Relaxed point defects in SbBiCu2S4 (Pmn21)

Each is one defect in a periodic cell, named by the atoms that it adds and removes. Nearby atoms may have rearranged, and its site needn't be the most stable one. Unless it was free, the lattice is the bulk crystal's, which may come from another functional.

Bi in place of one S atom (Bi9Cu16S31Sb8, charge -1), loosely relaxed in r2SCAN+rVV10:
64
Lattice="7.6568 -6.1038 0 -7.6568 -6.1038 0 0 0 -14.3815" pbc="T T T"
Sb 0 -6.255 -13.508
Sb -3.837 -6.238 -13.531
Sb 3.838 -6.236 -13.53
Sb -0.001 -0.194 -13.384
S -0.001 -9.962 -12.982
S -0.001 -3.834 -12.993
S -3.823 -3.836 -12.945
S 3.822 -3.836 -12.944
Cu -1.901 -9.174 -11.899
Cu 1.9 -9.173 -11.899
S -1.887 -6.891 -11.874
S 1.886 -6.891 -11.874
Cu -1.903 -3.073 -11.913
Cu 1.902 -3.074 -11.913
S -5.716 -6.899 -11.823
S 5.716 -6.898 -11.821
S -1.855 -9.979 -9.786
S 1.85 -9.978 -9.787
S -1.893 -3.858 -9.793
S 1.895 -3.858 -9.793
Cu -5.712 -6.151 -9.664
Cu 5.713 -6.151 -9.66
Cu -1.846 -6.13 -9.741
Cu 1.847 -6.13 -9.742
S -3.747 -6.868 -8.742
S 3.747 -6.866 -8.741
S 0.001 -0.692 -8.616
S 0.001 -6.775 -8.542
Bi -3.846 -3.233 -8.118
Bi 3.85 -3.234 -8.116
Bi -0.002 -9.285 -7.986
Bi -0.002 -3.174 -8.03
Sb -1.949 -5.895 -6.36
Sb 1.945 -5.891 -6.363
Sb -5.701 -5.954 -6.316
Sb 5.696 -5.955 -6.31
S -1.947 -2.328 -5.852
S 1.947 -2.33 -5.854
S -1.926 -8.297 -5.789
S 1.924 -8.296 -5.788
Cu -3.808 -9.146 -4.763
Cu 3.807 -9.145 -4.763
Cu -0.001 -2.984 -4.781
Cu -0.001 -8.731 -4.715
S -3.799 -5.316 -4.661
S -0.002 -5.304 -4.713
S 3.795 -5.317 -4.661
Bi -0.002 -11.301 -4.346
S -3.824 -8.391 -2.601
S 3.822 -8.392 -2.601
S -0.001 -2.328 -2.572
S -0.001 -8.326 -2.493
Cu -3.796 -6.114 -2.538
Cu -0.001 -6.051 -2.547
Cu 3.795 -6.115 -2.538
Cu 0 -0.157 -1.909
S -1.912 -5.434 -1.402
S 1.91 -5.435 -1.401
S -5.633 -5.429 -1.31
S 5.632 -5.43 -1.31
Bi -1.923 -2.931 -0.859
Bi 1.922 -2.932 -0.859
Bi -1.942 -8.995 -0.818
Bi 1.939 -8.994 -0.817

Bi in place of one Cu atom (Bi9Cu15S32Sb8, charge +2), relaxed in r2SCAN+rVV10:
64
Lattice="7.6568 -6.1038 0 -7.6568 -6.1038 0 0 0 -14.3815" pbc="T T T"
Sb -0.001 -6.255 -13.411
Sb -3.767 -6.246 -13.409
Sb 3.766 -6.247 -13.41
Sb -0.001 -0.145 -13.349
S -0.001 -9.924 -12.97
S -3.812 -3.811 -12.931
S -0.001 -3.836 -12.933
S 3.811 -3.811 -12.932
Cu -1.907 -9.159 -11.9
Cu 1.905 -9.159 -11.9
Cu -1.906 -3.065 -11.89
Cu 1.905 -3.065 -11.891
S -5.736 -6.893 -11.82
S -1.887 -6.886 -11.766
S 1.886 -6.886 -11.767
S 5.734 -6.893 -11.82
S -1.902 -9.961 -9.789
S 1.9 -9.961 -9.789
S -1.918 -3.837 -9.768
S 1.917 -3.837 -9.768
Cu -5.734 -6.126 -9.69
Cu 5.733 -6.126 -9.691
Cu -1.88 -6.097 -9.645
Cu 1.88 -6.097 -9.646
S -3.807 -6.835 -8.625
S 3.806 -6.835 -8.625
S -0.001 -0.711 -8.604
S -0.001 -6.772 -8.545
Bi -0.001 -9.288 -8.051
Bi -3.848 -3.256 -8.06
Bi 3.847 -3.256 -8.06
Bi -0.001 -3.232 -8.044
Sb -5.58 -6.045 -6.568
Sb 5.579 -6.045 -6.569
Sb -1.885 -5.931 -6.246
Sb 1.883 -5.931 -6.246
S -1.94 -8.337 -5.763
S 1.939 -8.337 -5.763
S -1.927 -2.286 -5.802
S 1.925 -2.286 -5.802
S -0.001 -11.306 -5.208
Cu -0.001 -9.05 -4.819
Cu -0.002 -3.035 -4.758
S -3.837 -5.331 -4.685
S 3.835 -5.331 -4.685
Cu -3.827 -3.051 -4.737
Cu 3.826 -3.051 -4.737
S -0.001 -5.32 -4.589
Bi 0 -11.877 -2.614
S -0.001 -8.522 -2.593
S -3.842 -8.387 -2.578
S 3.84 -8.388 -2.578
Cu -3.709 -6.111 -2.562
Cu 3.708 -6.112 -2.563
S -0.001 -2.333 -2.598
Cu -0.001 -6.216 -2.49
S -1.864 -5.459 -1.368
S 1.863 -5.459 -1.368
S -5.417 -5.378 -1.205
S 5.417 -5.378 -1.205
Bi -1.958 -8.91 -0.801
Bi 1.956 -8.91 -0.8
Bi -1.958 -2.953 -0.782
Bi 1.956 -2.953 -0.782

Bi in place of one Cu atom (Bi9Cu15S32Sb8, charge +1, atomic moments summing to 0.7 μB), loosely relaxed in r2SCAN+rVV10:
64
Lattice="7.6568 -6.1038 0 -7.6568 -6.1038 0 0 0 -14.3815" pbc="T T T"
Sb 0 -6.277 -13.453
Sb -3.751 -6.278 -13.44
Sb 3.75 -6.278 -13.439
Sb 0 -0.179 -13.356
S -0.001 -9.926 -12.977
S -3.806 -3.807 -12.952
S 3.805 -3.807 -12.952
S -0.001 -3.821 -12.95
Cu -1.912 -9.158 -11.911
Cu 1.911 -9.158 -11.912
Cu -1.904 -3.058 -11.895
Cu 1.903 -3.059 -11.896
S -5.73 -6.885 -11.813
S -1.879 -6.884 -11.762
S 1.877 -6.885 -11.761
S 5.729 -6.885 -11.813
S -1.902 -9.959 -9.795
S 1.899 -9.959 -9.795
S -1.92 -3.838 -9.775
S 1.919 -3.839 -9.775
Cu -5.734 -6.123 -9.686
Cu 5.732 -6.123 -9.685
Cu -1.881 -6.096 -9.645
Cu 1.88 -6.096 -9.645
S -3.803 -6.832 -8.618
S 3.802 -6.832 -8.618
S -0.001 -0.709 -8.598
S -0.001 -6.76 -8.529
Bi -0.001 -9.275 -8.069
Bi -3.849 -3.251 -8.077
Bi 3.847 -3.251 -8.078
Bi -0.001 -3.23 -8.058
Sb -5.575 -6.051 -6.572
Sb 5.574 -6.05 -6.572
Sb -1.883 -5.929 -6.237
Sb 1.882 -5.929 -6.237
S -1.943 -8.344 -5.773
S 1.941 -8.344 -5.773
S -1.926 -2.293 -5.818
S 1.924 -2.293 -5.818
S -0.001 -11.321 -5.231
Cu -0.001 -9.062 -4.834
Cu -0.001 -3.033 -4.755
S -3.839 -5.339 -4.666
S 3.838 -5.339 -4.666
Cu -3.822 -3.058 -4.737
Cu 3.82 -3.059 -4.737
S 0 -5.323 -4.561
Bi 0 -11.85 -2.59
S -0.001 -8.53 -2.607
S -3.829 -8.396 -2.584
S 3.827 -8.396 -2.584
S -0.001 -2.277 -2.613
Cu -0.001 -6.224 -2.462
Cu -3.705 -6.115 -2.541
Cu 3.705 -6.114 -2.541
S -1.865 -5.455 -1.336
S 1.864 -5.455 -1.337
S -5.436 -5.436 -1.176
S 5.436 -5.436 -1.176
Bi -1.959 -8.884 -0.772
Bi 1.957 -8.885 -0.772
Bi -1.957 -2.894 -0.778
Bi 1.955 -2.894 -0.778

Sb in place of one S atom (Bi8Cu16S31Sb9, charge -1), loosely relaxed in r2SCAN+rVV10:
64
Lattice="7.6568 -6.1038 0 -7.6568 -6.1038 0 0 0 -14.3815" pbc="T T T"
Sb 0 -6.252 -13.507
Sb -3.842 -6.237 -13.52
Sb 3.842 -6.236 -13.519
Sb 0.001 -0.169 -13.416
S -0.001 -9.946 -12.975
S 0 -3.832 -12.979
S -3.825 -3.833 -12.944
S 3.824 -3.832 -12.943
Cu -1.904 -9.167 -11.898
Cu 1.903 -9.167 -11.898
S -1.888 -6.885 -11.868
S 1.887 -6.885 -11.868
Cu -1.906 -3.068 -11.909
Cu 1.906 -3.068 -11.908
S -5.726 -6.893 -11.83
S 5.726 -6.892 -11.829
S -1.865 -9.976 -9.785
S 1.86 -9.975 -9.785
S -1.899 -3.859 -9.789
S 1.899 -3.858 -9.789
Cu -5.715 -6.147 -9.67
Cu -1.854 -6.131 -9.731
Cu 1.855 -6.131 -9.73
Cu 5.715 -6.148 -9.668
S -3.756 -6.856 -8.72
S 3.756 -6.857 -8.72
S 0 -0.691 -8.616
S 0 -6.778 -8.542
Bi -3.846 -3.226 -8.106
Bi 3.846 -3.227 -8.105
Bi -0.002 -9.287 -7.998
Bi -0.001 -3.178 -8.034
Sb -5.709 -5.96 -6.299
Sb 5.706 -5.957 -6.295
Sb -1.945 -5.908 -6.341
Sb 1.943 -5.904 -6.343
S -1.926 -8.304 -5.783
S 1.924 -8.304 -5.781
S -1.942 -2.326 -5.838
S 1.941 -2.328 -5.839
Cu -3.81 -9.148 -4.757
Cu 3.809 -9.149 -4.757
Cu -0.002 -3.003 -4.775
Cu -0.002 -8.824 -4.719
S -0.002 -5.313 -4.695
S -3.807 -5.32 -4.648
S 3.803 -5.319 -4.649
Sb -0.001 -11.311 -4.441
S -3.822 -8.388 -2.598
S 3.82 -8.388 -2.598
S 0 -2.335 -2.578
S 0.001 -8.319 -2.505
Cu -3.808 -6.111 -2.521
Cu 3.805 -6.111 -2.522
Cu -0.001 -6.048 -2.521
Cu -0.002 -0.116 -2.133
S -1.916 -5.424 -1.396
S 1.914 -5.424 -1.395
S -5.664 -5.445 -1.301
S 5.662 -5.446 -1.3
Bi -1.921 -2.92 -0.859
Bi 1.921 -2.921 -0.858
Bi -1.933 -9.002 -0.826
Bi 1.931 -9.002 -0.826

Sb in place of one Cu atom (Bi8Cu15S32Sb9, charge +2), loosely relaxed in r2SCAN+rVV10:
64
Lattice="7.6568 -6.1038 0 -7.6568 -6.1038 0 0 0 -14.3815" pbc="T T T"
Sb 0 -6.253 -13.412
Sb -3.762 -6.248 -13.434
Sb 3.759 -6.246 -13.433
Sb 0 -0.159 -13.361
S -0.001 -9.937 -12.956
S -3.808 -3.806 -12.948
S 0 -3.827 -12.936
S 3.806 -3.806 -12.949
Cu -1.911 -9.159 -11.897
Cu 1.91 -9.159 -11.897
Cu -1.905 -3.062 -11.891
Cu 1.905 -3.063 -11.891
S -5.729 -6.89 -11.821
S -1.887 -6.884 -11.77
S 1.885 -6.884 -11.771
S 5.728 -6.889 -11.823
S -1.904 -9.963 -9.785
S 1.902 -9.964 -9.786
S -1.919 -3.846 -9.772
S 1.917 -3.846 -9.772
Cu -5.734 -6.128 -9.687
Cu 5.732 -6.128 -9.688
Cu -1.88 -6.108 -9.642
Cu 1.879 -6.108 -9.643
S -3.81 -6.826 -8.608
S 3.809 -6.827 -8.607
S -0.001 -0.712 -8.607
S 0 -6.783 -8.543
Bi -0.001 -9.295 -8.057
Bi -3.845 -3.244 -8.066
Bi 0 -3.232 -8.053
Bi 3.842 -3.245 -8.066
Sb -5.586 -6.058 -6.561
Sb 5.585 -6.056 -6.561
Sb -1.876 -5.937 -6.239
Sb 1.875 -5.936 -6.241
S -1.927 -8.348 -5.757
S 1.926 -8.348 -5.757
S -1.929 -2.294 -5.814
S 1.927 -2.294 -5.814
S 0.001 -11.377 -5.133
Cu -0.001 -9.105 -4.804
S -3.838 -5.334 -4.687
S 3.836 -5.333 -4.688
Cu -3.828 -3.051 -4.743
Cu 3.827 -3.051 -4.743
Cu -0.001 -2.997 -4.741
S -0.001 -5.291 -4.57
Sb 0 -11.823 -2.566
S -0.001 -8.505 -2.593
S -3.832 -8.395 -2.582
S 3.83 -8.395 -2.583
Cu -3.702 -6.114 -2.566
Cu 3.7 -6.114 -2.566
S -0.001 -2.164 -2.616
Cu -0.001 -6.208 -2.48
S -1.868 -5.429 -1.38
S 1.866 -5.428 -1.381
S -5.437 -5.43 -1.217
S 5.435 -5.432 -1.215
Bi -1.953 -8.946 -0.798
Bi 1.95 -8.949 -0.799
Bi -1.944 -2.929 -0.798
Bi 1.944 -2.926 -0.797

Sb in place of one Cu atom (Bi8Cu15S32Sb9, charge +1, atomic moments summing to 0.7 μB), loosely relaxed in r2SCAN+rVV10:
64
Lattice="7.6568 -6.1038 0 -7.6568 -6.1038 0 0 0 -14.3815" pbc="T T T"
Sb -3.744 -6.277 -13.462
Sb 3.743 -6.276 -13.462
Sb -0.001 -6.276 -13.446
Sb 0 -0.19 -13.337
S -0.001 -9.941 -12.97
S -3.804 -3.803 -12.978
S -0.001 -3.824 -12.954
S 3.802 -3.803 -12.979
Cu -1.918 -9.16 -11.917
Cu 1.916 -9.16 -11.917
Cu -1.904 -3.061 -11.903
Cu 1.903 -3.061 -11.904
S -5.716 -6.888 -11.816
S -1.88 -6.886 -11.767
S 1.879 -6.886 -11.766
S 5.715 -6.888 -11.816
S -1.906 -9.959 -9.798
S 1.905 -9.959 -9.798
S -1.922 -3.841 -9.78
S 1.921 -3.841 -9.78
Cu -5.732 -6.122 -9.689
Cu 5.731 -6.122 -9.689
Cu -1.879 -6.1 -9.647
Cu 1.879 -6.1 -9.646
S -3.805 -6.825 -8.61
S 3.804 -6.825 -8.61
S -0.001 -0.709 -8.606
S -0.001 -6.77 -8.532
Bi -0.001 -9.286 -8.068
Bi -3.847 -3.245 -8.076
Bi -0.001 -3.231 -8.066
Bi 3.845 -3.246 -8.076
Sb -5.588 -6.046 -6.562
Sb 5.587 -6.047 -6.561
Sb -1.882 -5.93 -6.232
Sb 1.881 -5.93 -6.232
S -1.926 -8.35 -5.764
S 1.925 -8.35 -5.763
S -1.925 -2.293 -5.822
S 1.923 -2.293 -5.821
S -0.001 -11.385 -5.15
Cu -0.001 -9.113 -4.805
S -3.84 -5.338 -4.668
S 3.838 -5.337 -4.668
Cu -3.826 -3.055 -4.744
Cu 3.824 -3.055 -4.744
Cu -0.001 -3.002 -4.737
S 0 -5.299 -4.552
S -0.001 -8.495 -2.598
S -3.813 -8.401 -2.588
S 3.812 -8.401 -2.589
S -0.001 -2.136 -2.626
Sb -0.001 -11.819 -2.531
Cu -0.001 -6.203 -2.455
Cu -3.706 -6.114 -2.543
Cu 3.704 -6.114 -2.543
S -1.876 -5.437 -1.344
S 1.874 -5.437 -1.344
S -5.47 -5.503 -1.184
S 5.468 -5.502 -1.183
Bi -1.945 -8.92 -0.787
Bi 1.943 -8.921 -0.787
Bi -1.966 -2.869 -0.785
Bi 1.966 -2.869 -0.785
